Relaxed structures: P63mc GaN(10-10) on Fm-3m CdO(100)

2 cells of GaN(10-10) on 3 of CdO(100), with [1-210] along [011]; the film is strained by +4.6% and −3.7% in the plane and −0.5% along its normal. The learned potential PET-MAD placed the film on the substrate, for up to three pairs of terminations. DFT then relaxed up to 6 Å on each side of the interface, with the rest of the substrate held and the rest of the film rigid, and the same atoms of each slab alone.

The strained slab of P63mc GaN(10-10) alone (28 Ga and 28 N atoms), relaxed in r2SCAN+rVV10:
56
Lattice="3.3274 0 0 0 9.9822 0 0 0 30.24" pbc="T T F"
N 1.314 4.725 6.521
N 1.314 9.716 6.521
Ga 1.314 2.924 6.728
Ga 1.314 7.915 6.728
Ga 2.977 0.274 7.276
N 2.977 2.201 7.336
Ga 2.977 5.265 7.276
N 2.977 7.192 7.336
Ga 2.977 2.807 9.241
N 2.977 4.728 9.221
Ga 2.977 7.798 9.241
N 2.977 9.719 9.221
Ga 1.313 0.284 10.078
N 1.314 2.221 10.07
Ga 1.313 5.275 10.078
N 1.314 7.213 10.07
Ga 1.314 2.791 11.932
Ga 1.314 7.782 11.932
N 1.312 4.726 11.951
N 1.312 9.717 11.951
Ga 2.976 0.296 12.829
N 2.977 2.23 12.811
Ga 2.976 5.287 12.829
N 2.977 7.221 12.811
Ga 2.977 2.791 14.673
N 2.976 4.726 14.692
Ga 2.977 7.782 14.673
N 2.976 9.717 14.692
Ga 1.313 0.296 15.571
N 1.314 2.23 15.552
Ga 1.313 5.287 15.571
N 1.314 7.221 15.552
Ga 1.314 2.791 17.414
N 1.312 4.726 17.433
Ga 1.314 7.782 17.414
N 1.312 9.717 17.433
Ga 2.976 0.296 18.312
N 2.977 2.23 18.293
Ga 2.976 5.287 18.312
N 2.977 7.221 18.293
Ga 2.979 2.78 20.163
N 2.976 4.718 20.174
Ga 2.979 7.771 20.163
N 2.976 9.709 20.174
Ga 1.314 0.311 20.998
N 1.316 2.236 21.027
Ga 1.314 5.302 20.998
N 1.316 7.227 21.027
N 1.316 4.7 22.909
N 1.316 9.691 22.909
Ga 1.316 2.775 22.964
Ga 1.316 7.766 22.964
Ga 2.979 0.436 23.504
Ga 2.979 5.427 23.504
N 2.979 2.235 23.735
N 2.979 7.226 23.735
